Relaxed crystal structures

ScTiN2 (I41/amd), relaxed in HSE06:
{"group": "I4_1/amd", "origin": 1, "cell": {"a": 4.34, "c": 8.647}, "sites": [["Sc", "4a", 0, 0, 0], ["Ti", "4b", 0, 0, 0.5], ["N", "8e", 0, 0, 0.2551]]}
